Relaxed point defects in Hf2Pt2SnGe (R3m)

Each is one defect in a periodic cell, named by the atoms that it adds and removes. Nearby atoms may have rearranged, and its site needn't be the most stable one. Unless it was free, the lattice is the bulk crystal's, which may come from another functional.

One interstitial Hf atom (Ge16Hf33Pt32Sn16, charge +4), relaxed in r2SCAN+rVV10:
97
Lattice="8.7988 -5.08 -7.196 0 10.16 -7.196 8.7988 5.08 7.196" pbc="T T T"
Hf 8.795 5.078 -14.355
Ge 10.915 6.304 -12.557
Pt 8.798 5.082 -11.721
Hf 13.198 7.626 -10.591
Sn 10.997 1.282 -8.997
Sn 8.803 5.085 -8.987
Sn 13.196 5.064 -8.965
Sn 6.605 8.885 -8.998
Sn 10.98 8.902 -8.963
Sn 15.414 8.903 -8.961
Pt 8.757 0.025 -8.065
Pt 4.397 7.568 -8.067
Pt 6.602 3.813 -8.04
Pt 10.999 3.806 -8.04
Pt 8.793 7.626 -8.041
Pt 13.196 7.622 -7.973
Hf 6.581 -1.267 -7.153
Hf 10.855 -1.181 -7.194
Hf 4.396 2.538 -7.156
Hf 13.196 2.542 -7.156
Hf 8.786 2.551 -7.152
Hf 2.192 6.331 -7.153
Hf 6.602 6.331 -7.153
Hf 4.4 9.982 -7.2
Hf 8.799 10.157 -7.158
Hf 10.987 6.343 -7.129
Hf 15.405 6.343 -7.13
Hf 13.196 10.17 -7.131
Ge 8.775 0.014 -5.392
Ge 13.202 0.093 -5.36
Ge 6.601 3.815 -5.403
Ge 10.99 3.809 -5.4
Ge 0.001 7.62 -5.4
Ge 4.395 7.597 -5.393
Ge 8.788 7.619 -5.401
Ge 13.194 7.622 -5.362
Ge 6.673 11.393 -5.361
Pt 6.602 -1.265 -4.524
Pt 11.029 -1.288 -4.534
Pt 4.397 2.54 -4.548
Pt 8.797 2.535 -4.523
Pt 13.196 2.543 -4.523
Pt 10.989 6.349 -4.524
Pt 15.401 6.349 -4.524
Pt 2.203 6.354 -4.523
Pt 6.591 6.354 -4.523
Pt 4.398 10.197 -4.538
Pt 8.797 10.161 -4.524
Pt 13.195 10.165 -4.525
Hf 6.609 1.26 -3.653
Hf 4.397 5.092 -3.652
Hf 8.791 -2.525 -3.625
Hf 10.982 1.268 -3.625
Hf 8.804 5.082 -3.65
Hf 13.195 5.075 -3.641
Hf 2.208 8.874 -3.624
Hf 6.588 8.874 -3.624
Hf 10.991 8.889 -3.642
Hf 15.4 8.89 -3.642
Sn 4.4 2.545 -1.891
Sn 8.802 2.538 -1.8
Sn 13.196 2.538 -1.791
Sn 17.591 2.537 -1.799
Sn 6.597 6.361 -1.8
Sn 11.02 6.366 -1.803
Sn 15.37 6.366 -1.804
Sn 13.195 10.129 -1.805
Sn 8.79 10.165 -1.79
Sn 10.99 13.967 -1.8
Pt 8.835 5.103 -0.867
Pt 2.236 1.291 -0.813
Pt 6.561 1.288 -0.815
Pt 10.99 1.272 -0.845
Pt 15.402 1.273 -0.845
Pt 4.397 5.041 -0.815
Pt 13.195 5.075 -0.843
Pt 6.594 8.886 -0.843
Pt 10.99 8.893 -0.844
Pt 8.801 12.707 -0.843
Hf 11.011 3.812 0.044
Hf 6.736 3.893 0.003
Hf 8.806 7.629 0.045
Hf 4.389 2.523 0.978
Ge 10.993 1.28 1.794
Ge 15.394 1.279 1.794
Ge 8.815 5.094 1.804
Ge 13.193 5.075 1.79
Ge 6.599 8.89 1.797
Ge 10.987 8.894 1.793
Pt 6.569 3.794 2.663
Pt 10.993 3.815 2.673
Pt 8.797 7.616 2.674
Hf 13.196 2.527 3.544
Hf 10.984 6.34 3.544
Hf 8.788 10.163 3.546
Hf 8.804 2.553 3.572
Hf 6.611 6.349 3.572

One interstitial Pt atom (Ge16Hf32Pt33Sn16, charge +4), relaxed in r2SCAN+rVV10:
97
Lattice="8.7988 -5.08 -7.196 0 10.16 -7.196 8.7988 5.08 7.196" pbc="T T T"
Hf 8.795 5.071 -14.336
Ge 8.795 2.537 -12.587
Ge 10.904 6.301 -12.543
Pt 8.782 5.068 -11.707
Hf 13.196 7.625 -10.694
Sn 8.802 -2.533 -8.985
Sn 6.59 1.277 -8.988
Sn 10.993 1.266 -8.981
Sn 8.798 5.08 -8.977
Sn 13.2 5.078 -8.967
Sn 2.21 8.886 -8.983
Sn 6.59 8.886 -8.983
Sn 10.996 8.894 -8.96
Sn 15.401 8.893 -8.963
Pt 4.4 7.582 -8.05
Pt 8.776 0.009 -8.05
Pt 6.607 3.809 -8.034
Pt 11.008 3.802 -8.041
Pt 8.797 7.628 -8.04
Pt 13.198 7.617 -7.999
Hf 10.913 -1.219 -7.153
Hf 4.401 2.536 -7.165
Hf 4.401 10.047 -7.163
Hf 6.59 -1.272 -7.144
Hf 8.796 2.544 -7.143
Hf 13.199 2.539 -7.143
Hf 2.192 6.334 -7.142
Hf 6.608 6.334 -7.143
Hf 10.994 6.342 -7.134
Hf 15.403 6.343 -7.134
Hf 8.803 10.151 -7.142
Hf 13.2 10.164 -7.136
Ge 8.783 0.009 -5.401
Ge 6.603 3.814 -5.407
Ge 10.997 3.816 -5.392
Ge 15.4 3.815 -5.394
Ge 4.399 7.606 -5.403
Ge 8.801 7.618 -5.392
Ge 13.198 7.621 -5.376
Ge 11.005 11.43 -5.393
Ge 15.389 11.429 -5.392
Ge 13.2 0.109 -5.341
Ge 6.698 11.383 -5.345
Pt 4.401 2.538 -4.553
Pt 6.608 -1.268 -4.517
Pt 11.017 -1.281 -4.521
Pt 8.8 2.532 -4.514
Pt 13.2 2.563 -4.512
Pt 10.996 6.346 -4.522
Pt 15.405 6.345 -4.522
Pt 2.209 6.351 -4.513
Pt 6.593 6.352 -4.514
Pt 8.817 10.148 -4.512
Pt 4.398 10.192 -4.531
Pt 13.2 10.162 -4.524
Hf 6.603 1.259 -3.659
Hf 4.401 5.076 -3.657
Hf 8.791 -2.547 -3.625
Hf 10.991 1.271 -3.626
Hf 8.806 5.079 -3.641
Hf 13.2 5.091 -3.628
Hf 2.197 8.875 -3.626
Hf 6.603 8.876 -3.626
Hf 11.011 8.878 -3.629
Hf 15.388 8.877 -3.629
Sn 4.399 2.546 -1.902
Sn 8.799 2.548 -1.789
Sn 13.2 2.544 -1.786
Sn 6.608 6.348 -1.786
Sn 11.014 6.359 -1.793
Sn 13.2 10.141 -1.794
Sn 8.802 10.159 -1.781
Pt 8.827 5.092 -0.857
Pt 2.234 1.284 -0.801
Pt 6.567 1.286 -0.804
Pt 10.988 1.269 -0.845
Pt 15.41 1.269 -0.846
Pt 4.402 5.043 -0.804
Pt 13.2 5.073 -0.839
Pt 6.591 8.882 -0.845
Pt 10.993 8.89 -0.838
Pt 8.801 12.708 -0.845
Hf 6.692 3.863 0.037
Hf 11.01 3.81 0.051
Hf 8.805 7.624 0.052
Pt 4.412 2.524 0.93
Ge 8.813 5.089 1.795
Ge 13.197 5.076 1.792
Ge 10.995 8.893 1.789
Pt 6.576 3.795 2.671
Pt 10.991 3.812 2.679
Pt 8.801 7.61 2.682
Hf 10.997 6.339 3.538
Hf 8.809 2.534 3.571
Hf 13.199 2.527 3.551
Hf 6.609 6.349 3.569
Hf 8.796 10.157 3.556

Sn in place of one Hf atom (Ge16Hf31Pt32Sn17, charge +2), relaxed in r2SCAN+rVV10:
96
Lattice="8.7988 -5.08 -7.196 0 10.16 -7.196 8.7988 5.08 7.196" pbc="T T T"
Sn 8.816 5.057 -14.35
Pt 8.806 5.086 -11.727
Sn 8.804 -2.487 -9.014
Sn 6.609 1.284 -8.988
Sn 11.01 1.285 -8.989
Sn 4.409 5.089 -8.986
Sn 8.808 5.094 -8.998
Sn 13.208 5.089 -8.987
Pt 8.81 0.015 -8.029
Pt 6.613 3.821 -8.044
Pt 11.006 3.822 -8.044
Pt 4.405 7.628 -8.029
Pt 8.809 7.626 -8.044
Pt 13.213 7.627 -8.03
Hf 6.617 -1.253 -7.133
Hf 11.006 -1.254 -7.135
Hf 4.411 2.544 -7.148
Hf 13.208 2.545 -7.146
Hf 8.81 2.551 -7.144
Hf 2.206 6.344 -7.144
Hf 15.411 6.344 -7.142
Hf 6.609 6.354 -7.149
Hf 11.01 6.354 -7.148
Hf 4.405 10.166 -7.14
Hf 8.81 10.164 -7.146
Hf 13.214 10.163 -7.136
Ge 6.571 -3.77 -5.383
Ge 4.41 0.014 -5.402
Ge 8.809 0.021 -5.391
Ge 2.214 3.819 -5.404
Ge 6.61 3.824 -5.404
Ge 11.007 3.824 -5.403
Ge 0.009 7.589 -5.372
Ge 4.41 7.627 -5.395
Ge 8.808 7.629 -5.403
Ge 13.207 7.626 -5.394
Pt 6.612 -1.255 -4.516
Pt 11.011 -1.255 -4.517
Pt 4.41 2.545 -4.523
Pt 8.811 2.549 -4.521
Pt 13.214 2.545 -4.52
Pt 2.219 6.354 -4.523
Pt 6.61 6.357 -4.527
Pt 11.01 6.356 -4.527
Pt 15.402 6.352 -4.521
Pt 4.409 10.164 -4.522
Pt 8.81 10.165 -4.525
Pt 13.21 10.162 -4.52
Hf 8.811 -2.538 -3.638
Hf 6.608 1.274 -3.636
Hf 11.014 1.273 -3.637
Hf 4.411 5.079 -3.636
Hf 8.81 5.083 -3.64
Hf 13.209 5.079 -3.636
Hf 2.205 8.891 -3.636
Hf 6.61 8.891 -3.637
Hf 11.01 8.89 -3.637
Hf 15.412 8.887 -3.635
Sn 2.227 -1.255 -1.81
Sn 6.606 -1.254 -1.79
Sn 11.011 -1.254 -1.79
Sn 15.385 -1.251 -1.809
Sn 4.403 2.559 -1.798
Sn 8.809 2.555 -1.795
Sn 13.215 2.558 -1.796
Sn 6.609 6.36 -1.796
Sn 11.009 6.359 -1.796
Sn 8.809 10.165 -1.797
Pt 2.203 1.286 -0.849
Pt 6.601 1.279 -0.842
Pt 11.019 1.278 -0.843
Pt 15.419 1.286 -0.846
Pt 4.408 5.084 -0.842
Pt 8.809 5.085 -0.848
Pt 13.211 5.081 -0.843
Pt 6.61 8.898 -0.846
Pt 11.007 8.897 -0.846
Pt 8.808 12.693 -0.847
Hf 6.607 3.815 0.05
Hf 11.012 3.815 0.049
Hf 8.809 7.623 0.044
Ge 2.237 1.306 1.81
Ge 6.608 1.279 1.795
Ge 11.009 1.279 1.794
Ge 4.409 5.094 1.795
Ge 8.81 5.087 1.783
Ge 6.607 8.899 1.793
Pt 6.616 3.814 2.666
Pt 11.008 3.814 2.664
Pt 8.813 7.622 2.665
Hf 8.812 2.537 3.545
Hf 6.62 6.346 3.543
Hf 11.008 6.346 3.542
Hf 4.415 2.54 3.562
Hf 13.207 2.54 3.563
Hf 8.812 10.161 3.559

Ge in place of one Pt atom (Ge17Hf32Pt31Sn16, charge +4), loosely relaxed in r2SCAN+rVV10:
96
Lattice="8.7988 -5.08 -7.196 0 10.16 -7.196 8.7988 5.08 7.196" pbc="T T T"
Hf 8.799 5.081 -14.341
Pt 8.8 5.082 -11.724
Sn 8.799 -2.541 -8.974
Sn 6.597 1.277 -8.995
Sn 4.403 5.081 -8.996
Sn 8.799 5.082 -8.992
Sn 13.196 5.081 -8.996
Sn 2.196 8.897 -8.975
Sn 15.403 8.897 -8.975
Pt 8.799 0.003 -8.047
Pt 6.596 3.81 -8.039
Pt 11.002 3.81 -8.039
Pt 4.398 7.622 -8.044
Pt 8.799 7.622 -8.04
Pt 13.2 7.622 -8.044
Hf 6.597 -1.268 -7.155
Hf 11.001 -1.268 -7.155
Hf 8.799 2.534 -7.161
Hf 2.202 6.351 -7.152
Hf 6.595 6.35 -7.158
Hf 11.003 6.351 -7.158
Hf 15.396 6.351 -7.152
Hf 4.401 10.157 -7.154
Hf 13.197 10.156 -7.154
Hf 4.411 2.546 -7.143
Hf 13.188 2.546 -7.143
Hf 8.799 10.14 -7.143
Ge 4.405 0.008 -5.392
Ge 8.798 -0.015 -5.409
Ge 13.191 0.007 -5.393
Ge 2.208 3.823 -5.389
Ge 6.585 3.804 -5.422
Ge 11.012 3.804 -5.422
Ge 15.387 3.822 -5.388
Ge 4.389 7.63 -5.406
Ge 8.798 7.635 -5.422
Ge 13.206 7.63 -5.406
Ge 6.6 11.422 -5.391
Ge 10.995 11.421 -5.391
Pt 6.592 -1.267 -4.534
Pt 11.008 -1.266 -4.534
Pt 4.402 2.543 -4.53
Pt 8.8 2.539 -4.531
Pt 13.199 2.543 -4.529
Pt 2.203 6.347 -4.53
Pt 6.606 6.348 -4.526
Pt 10.994 6.348 -4.526
Pt 15.397 6.346 -4.53
Pt 4.408 10.166 -4.532
Pt 8.8 10.158 -4.528
Pt 13.191 10.166 -4.531
Hf 8.8 5.07 -3.794
Hf 6.585 1.257 -3.662
Hf 11.014 1.257 -3.662
Hf 4.39 5.072 -3.658
Hf 13.209 5.073 -3.656
Hf 6.6 8.902 -3.659
Hf 10.999 8.902 -3.659
Hf 8.8 -2.546 -3.649
Hf 2.223 1.282 -3.619
Hf 15.376 1.282 -3.619
Hf 2.197 8.892 -3.647
Hf 15.401 8.892 -3.647
Hf 8.8 12.674 -3.62
Sn 6.603 -1.273 -1.802
Sn 10.996 -1.273 -1.802
Sn 4.396 2.54 -1.802
Sn 8.799 2.471 -1.83
Sn 13.203 2.539 -1.802
Sn 2.203 6.357 -1.799
Sn 6.544 6.39 -1.826
Sn 11.053 6.389 -1.825
Sn 8.8 10.172 -1.8
Ge 8.801 5.06 -0.859
Pt 2.207 1.277 -0.847
Pt 6.608 1.285 -0.846
Pt 10.99 1.285 -0.846
Pt 15.391 1.277 -0.847
Pt 4.425 5.081 -0.846
Pt 13.174 5.081 -0.846
Pt 6.613 8.877 -0.843
Pt 10.986 8.877 -0.843
Pt 8.799 12.696 -0.846
Hf 6.522 3.758 0.076
Hf 11.077 3.757 0.077
Hf 8.799 7.711 0.08
Ge 2.199 1.272 1.792
Ge 15.395 1.272 1.792
Ge 8.797 12.706 1.794
Ge 8.798 5.089 1.985
Pt 6.614 3.819 2.667
Pt 10.985 3.819 2.667
Pt 8.8 7.614 2.667
Hf 4.402 2.538 3.558
Hf 13.197 2.538 3.558
Hf 8.8 10.162 3.56

One interstitial Pt atom (Ge16Hf32Pt33Sn16, charge +3, atomic moments summing to 0.9 μB), loosely relaxed in r2SCAN+rVV10:
97
Lattice="8.7988 -5.08 -7.196 0 10.16 -7.196 8.7988 5.08 7.196" pbc="T T T"
Hf 8.801 5.073 -14.338
Ge 10.912 6.314 -12.543
Pt 8.78 5.063 -11.709
Hf 13.173 7.62 -10.702
Sn 8.808 -2.531 -8.983
Sn 6.589 1.277 -8.99
Sn 10.996 1.268 -8.984
Sn 8.798 5.078 -8.978
Sn 13.199 5.078 -8.967
Sn 2.214 8.894 -8.98
Sn 6.596 8.877 -8.99
Sn 10.991 8.894 -8.955
Sn 15.396 8.89 -8.973
Pt 8.774 0.012 -8.052
Pt 4.399 7.584 -8.05
Pt 6.604 3.809 -8.034
Pt 11.007 3.802 -8.039
Pt 8.797 7.621 -8.035
Pt 13.199 7.618 -7.997
Hf 4.401 2.536 -7.164
Hf 4.424 10.056 -7.159
Hf 6.592 -1.273 -7.147
Hf 10.915 -1.209 -7.138
Hf 8.796 2.543 -7.145
Hf 13.203 2.54 -7.143
Hf 2.193 6.338 -7.146
Hf 6.605 6.334 -7.142
Hf 10.995 6.341 -7.135
Hf 15.405 6.345 -7.137
Hf 8.808 10.152 -7.142
Hf 13.203 10.164 -7.136
Ge 8.776 0.013 -5.396
Ge 6.601 3.813 -5.403
Ge 10.996 3.815 -5.394
Ge 4.397 7.605 -5.401
Ge 8.799 7.616 -5.392
Ge 13.2 7.621 -5.376
Ge 17.594 7.617 -5.395
Ge 6.681 11.379 -5.359
Ge 15.39 11.428 -5.396
Ge 13.181 0.096 -5.35
Pt 4.398 2.537 -4.554
Pt 6.6 -1.273 -4.522
Pt 10.984 -1.267 -4.501
Pt 8.801 2.537 -4.519
Pt 13.204 2.564 -4.513
Pt 2.205 6.349 -4.517
Pt 10.998 6.347 -4.522
Pt 15.405 6.345 -4.524
Pt 6.593 6.352 -4.514
Pt 8.82 10.149 -4.512
Pt 4.397 10.178 -4.523
Pt 13.2 10.163 -4.524
Hf 6.605 1.257 -3.658
Hf 4.397 5.077 -3.654
Hf 8.784 -2.55 -3.624
Hf 10.994 1.276 -3.621
Hf 8.805 5.08 -3.641
Hf 13.201 5.089 -3.631
Hf 2.196 8.876 -3.628
Hf 6.604 8.879 -3.625
Hf 11.01 8.88 -3.63
Hf 15.388 8.878 -3.63
Sn 4.408 2.544 -1.893
Sn 8.809 2.545 -1.795
Sn 13.202 2.542 -1.786
Sn 6.607 6.348 -1.787
Sn 11.015 6.36 -1.794
Sn 13.2 10.143 -1.794
Sn 8.802 10.161 -1.783
Pt 8.831 5.095 -0.859
Pt 2.238 1.291 -0.796
Pt 6.595 1.269 -0.836
Pt 10.997 1.272 -0.839
Pt 15.415 1.267 -0.85
Pt 4.402 5.054 -0.815
Pt 13.201 5.074 -0.84
Pt 6.596 8.884 -0.844
Pt 10.994 8.892 -0.838
Pt 8.802 12.711 -0.849
Hf 6.689 3.846 0.017
Hf 11.01 3.811 0.051
Hf 8.806 7.624 0.051
Pt 4.42 2.542 0.924
Ge 11.003 1.272 1.802
Ge 8.804 5.087 1.789
Ge 13.196 5.076 1.791
Ge 6.601 8.893 1.8
Ge 10.994 8.892 1.79
Pt 6.568 3.791 2.661
Pt 10.988 3.815 2.68
Pt 8.802 7.609 2.682
Hf 10.998 6.341 3.541
Hf 8.803 2.534 3.565
Hf 13.195 2.528 3.552
Hf 6.608 6.345 3.565
Hf 8.796 10.157 3.556

Ge in place of one Hf atom (Ge17Hf31Pt32Sn16, charge +2), loosely relaxed in r2SCAN+rVV10:
96
Lattice="8.7988 -5.08 -7.196 0 10.16 -7.196 8.7988 5.08 7.196" pbc="T T T"
Pt 8.807 5.082 -11.853
Sn 6.608 1.285 -8.991
Sn 4.41 5.09 -8.99
Sn 8.81 5.093 -9.046
Pt 6.615 3.825 -8.056
Pt 11.001 3.825 -8.056
Pt 8.808 7.621 -8.057
Pt 8.807 0.015 -8.029
Pt 4.4 7.628 -8.03
Pt 13.216 7.63 -8.03
Hf 8.807 2.556 -7.152
Hf 6.609 6.353 -7.157
Hf 11.007 6.353 -7.158
Ge 17.59 10.12 -7.165
Hf 6.624 -1.261 -7.131
Hf 10.99 -1.262 -7.131
Hf 4.41 2.545 -7.148
Hf 13.206 2.545 -7.149
Hf 2.202 6.355 -7.141
Hf 15.415 6.356 -7.142
Hf 4.385 10.161 -7.137
Hf 8.808 10.163 -7.148
Hf 13.23 10.165 -7.138
Ge 6.587 -3.775 -5.391
Ge 4.41 0.012 -5.402
Ge 8.808 0.027 -5.39
Ge 2.211 3.821 -5.404
Ge 6.608 3.823 -5.409
Ge 11.008 3.823 -5.409
Ge 0.013 7.597 -5.376
Ge 4.413 7.625 -5.394
Ge 8.808 7.63 -5.409
Ge 13.203 7.626 -5.396
Pt 6.611 -1.254 -4.517
Pt 11.007 -1.256 -4.518
Pt 4.399 2.54 -4.518
Pt 8.808 2.549 -4.523
Pt 13.217 2.542 -4.519
Pt 2.22 6.353 -4.523
Pt 6.608 6.357 -4.53
Pt 11.009 6.357 -4.531
Pt 15.399 6.353 -4.524
Pt 4.408 10.162 -4.522
Pt 8.81 10.173 -4.522
Pt 13.21 10.162 -4.524
Hf 8.808 -2.548 -3.663
Hf 2.198 8.892 -3.656
Hf 15.418 8.892 -3.657
Hf 6.6 1.275 -3.635
Hf 11.015 1.275 -3.636
Hf 4.407 5.073 -3.634
Hf 8.808 5.083 -3.642
Hf 13.209 5.075 -3.636
Hf 6.613 8.895 -3.636
Hf 11.006 8.895 -3.637
Sn 6.605 -1.253 -1.793
Sn 11.013 -1.253 -1.793
Sn 2.217 -1.245 -1.803
Sn 15.397 -1.246 -1.807
Sn 4.371 2.541 -1.786
Sn 13.248 2.54 -1.787
Sn 0.012 2.588 -1.816
Sn 8.808 2.553 -1.794
Sn 2.21 6.365 -1.794
Sn 6.606 6.36 -1.796
Sn 11.011 6.361 -1.796
Sn 4.411 10.17 -1.793
Sn 8.81 10.205 -1.784
Pt 8.807 5.085 -0.851
Pt 2.129 1.249 -0.814
Pt 15.49 1.248 -0.814
Pt 6.59 1.277 -0.844
Pt 11.026 1.278 -0.845
Pt 4.401 5.075 -0.845
Pt 13.214 5.075 -0.845
Pt 6.614 8.906 -0.848
Pt 11.003 8.905 -0.848
Pt 8.806 12.778 -0.806
Hf 6.599 3.812 0.046
Hf 11.015 3.813 0.045
Hf 8.808 7.629 0.039
Ge 2.233 1.301 1.8
Ge 6.606 1.279 1.793
Ge 11.011 1.28 1.792
Ge 4.407 5.092 1.794
Ge 8.807 5.087 1.775
Ge 6.607 8.9 1.791
Pt 6.614 3.814 2.664
Pt 11.002 3.813 2.664
Pt 8.808 7.621 2.661
Hf 8.807 2.548 3.547
Hf 6.625 6.34 3.543
Hf 10.989 6.339 3.544
Hf 4.411 2.539 3.56
Hf 13.203 2.54 3.56
Hf 8.807 10.16 3.559

One Hf vacancy (Ge16Hf31Pt32Sn16, charge -4), relaxed in r2SCAN+rVV10:
95
Lattice="8.7988 -5.08 -7.196 0 10.16 -7.196 8.7988 5.08 7.196" pbc="T T T"
Hf 8.797 5.074 -14.349
Pt 8.798 5.076 -11.735
Sn 8.798 -2.541 -8.981
Sn 8.798 5.079 -9.001
Sn 2.199 8.887 -8.981
Sn 15.396 8.887 -8.982
Pt 8.797 -0.008 -8.053
Pt 6.59 3.803 -8.066
Pt 11.005 3.803 -8.066
Pt 4.393 7.62 -8.051
Pt 8.797 7.628 -8.067
Pt 13.202 7.62 -8.051
Hf 6.589 -1.265 -7.157
Hf 11.005 -1.265 -7.157
Hf 4.391 2.53 -7.161
Hf 13.203 2.53 -7.161
Hf 8.798 2.554 -7.152
Hf 2.203 6.331 -7.158
Hf 6.615 6.335 -7.152
Hf 10.979 6.334 -7.152
Hf 15.392 6.331 -7.158
Hf 4.411 10.157 -7.157
Hf 8.797 10.164 -7.162
Hf 13.183 10.157 -7.157
Ge 8.796 -0.017 -5.414
Ge 4.384 7.625 -5.414
Ge 13.209 7.626 -5.414
Ge 6.679 3.856 -5.346
Ge 10.909 3.858 -5.344
Ge 8.797 7.523 -5.349
Pt 8.8 2.402 -4.58
Pt 6.48 6.414 -4.581
Pt 11.115 6.413 -4.581
Pt 6.595 -1.279 -4.536
Pt 11 -1.28 -4.536
Pt 4.384 2.528 -4.535
Pt 13.213 2.527 -4.535
Pt 2.193 6.348 -4.538
Pt 15.403 6.349 -4.538
Pt 4.393 10.162 -4.537
Pt 8.798 10.173 -4.536
Pt 13.201 10.162 -4.537
Hf 8.797 -2.54 -3.646
Hf 6.607 1.29 -3.643
Hf 10.99 1.29 -3.642
Hf 4.426 5.067 -3.642
Hf 13.17 5.067 -3.642
Hf 2.203 8.88 -3.646
Hf 6.615 8.863 -3.644
Hf 10.98 8.864 -3.643
Hf 15.392 8.88 -3.645
Sn 8.798 2.678 -1.875
Sn 6.716 6.278 -1.873
Sn 10.88 6.279 -1.873
Sn 6.598 -1.264 -1.801
Sn 10.997 -1.265 -1.801
Sn 4.403 2.542 -1.797
Sn 13.193 2.542 -1.797
Sn 2.205 6.346 -1.802
Sn 15.39 6.347 -1.802
Sn 4.404 10.153 -1.801
Sn 8.797 10.151 -1.798
Sn 13.192 10.154 -1.801
Pt 2.196 1.266 -0.84
Pt 6.607 1.27 -0.848
Pt 10.988 1.27 -0.848
Pt 15.398 1.266 -0.84
Pt 4.404 5.084 -0.847
Pt 13.19 5.085 -0.847
Pt 6.595 8.877 -0.848
Pt 10.999 8.877 -0.849
Pt 8.797 12.698 -0.841
Pt 8.798 5.078 -0.631
Hf 6.6 3.806 0.05
Hf 10.995 3.806 0.05
Hf 8.797 7.612 0.051
Ge 2.199 1.27 1.793
Ge 6.598 1.269 1.792
Ge 10.991 1.268 1.792
Ge 15.391 1.27 1.792
Ge 4.399 5.08 1.793
Ge 13.191 5.081 1.793
Ge 6.594 8.884 1.791
Ge 10.996 8.884 1.791
Ge 8.795 12.692 1.791
Ge 8.796 5.079 1.865
Pt 6.592 3.803 2.694
Pt 11.004 3.803 2.694
Pt 8.798 7.626 2.694
Hf 4.396 2.532 3.556
Hf 8.798 2.53 3.559
Hf 13.2 2.532 3.556
Hf 6.596 6.345 3.56
Hf 10.999 6.345 3.56
Hf 8.797 10.158 3.555

Pt in place of one Ge atom (Ge15Hf32Pt33Sn16, charge -4), relaxed in r2SCAN+rVV10:
96
Lattice="8.7988 -5.08 -7.196 0 10.16 -7.196 8.7988 5.08 7.196" pbc="T T T"
Hf 8.798 5.074 -14.386
Pt 8.798 5.076 -11.739
Hf 8.798 0.084 -10.82
Hf 4.48 7.569 -10.819
Hf 13.115 7.568 -10.818
Sn 8.798 5.077 -9.001
Sn 2.219 8.877 -9.008
Sn 15.376 8.877 -9.007
Pt 6.595 3.805 -8.05
Pt 10.999 3.805 -8.051
Pt 8.797 7.619 -8.051
Pt 8.798 0.016 -8.038
Pt 4.417 7.607 -8.036
Pt 13.178 7.607 -8.036
Hf 6.595 -1.278 -7.165
Hf 11.001 -1.279 -7.165
Hf 8.797 2.538 -7.169
Hf 2.194 6.343 -7.166
Hf 6.601 6.343 -7.169
Hf 10.993 6.343 -7.169
Hf 15.401 6.343 -7.166
Hf 4.398 10.159 -7.164
Hf 8.798 10.186 -7.153
Hf 13.197 10.16 -7.164
Ge 8.797 0.001 -5.416
Ge 6.582 3.801 -5.415
Ge 11.012 3.8 -5.416
Ge 4.397 7.618 -5.415
Ge 8.796 7.638 -5.416
Ge 13.195 7.618 -5.415
Pt 8.799 2.523 -4.564
Pt 6.586 6.356 -4.564
Pt 11.011 6.355 -4.564
Pt 6.635 -1.275 -4.536
Pt 10.962 -1.275 -4.536
Pt 4.384 2.527 -4.546
Pt 13.214 2.527 -4.546
Pt 2.214 6.377 -4.537
Pt 15.383 6.377 -4.538
Pt 4.377 10.128 -4.536
Pt 13.22 10.128 -4.536
Pt 8.799 10.177 -4.545
Hf 6.591 1.267 -3.652
Hf 11.006 1.267 -3.652
Hf 4.396 5.066 -3.653
Hf 8.798 5.076 -3.723
Hf 13.201 5.065 -3.653
Hf 6.603 8.892 -3.653
Hf 10.993 8.892 -3.654
Hf 8.798 -2.553 -3.643
Hf 2.192 8.886 -3.644
Hf 15.404 8.886 -3.644
Sn 6.608 -1.253 -1.794
Sn 10.987 -1.253 -1.794
Sn 4.393 2.537 -1.807
Sn 8.798 2.535 -1.832
Sn 13.203 2.537 -1.807
Sn 2.218 6.346 -1.796
Sn 15.378 6.346 -1.796
Sn 6.593 6.351 -1.836
Sn 11.004 6.352 -1.836
Sn 4.408 10.142 -1.795
Sn 13.188 10.142 -1.795
Sn 8.798 10.165 -1.808
Pt 8.799 5.08 -1.066
Pt 2.19 1.261 -0.858
Pt 15.406 1.261 -0.857
Pt 6.603 8.878 -0.851
Pt 10.993 8.879 -0.851
Pt 8.798 12.709 -0.86
Pt 6.602 1.278 -0.849
Pt 10.993 1.277 -0.85
Pt 4.408 5.079 -0.848
Pt 13.187 5.079 -0.848
Hf 4.425 7.599 0.043
Hf 13.171 7.599 0.043
Hf 6.707 3.868 0.103
Hf 10.889 3.868 0.102
Hf 8.798 7.492 0.099
Ge 2.185 1.262 1.769
Ge 6.572 1.273 1.795
Ge 11.021 1.273 1.795
Ge 15.408 1.262 1.769
Ge 4.382 5.056 1.796
Pt 8.796 5.066 1.835
Ge 13.213 5.056 1.795
Ge 6.612 8.908 1.793
Ge 10.982 8.909 1.794
Ge 8.796 12.711 1.768
Pt 6.42 3.707 2.703
Pt 11.176 3.708 2.703
Pt 8.8 7.815 2.699
Hf 8.798 2.671 3.438
Hf 6.714 6.275 3.439
Hf 10.883 6.276 3.44
Sn 8.798 7.638 5.382
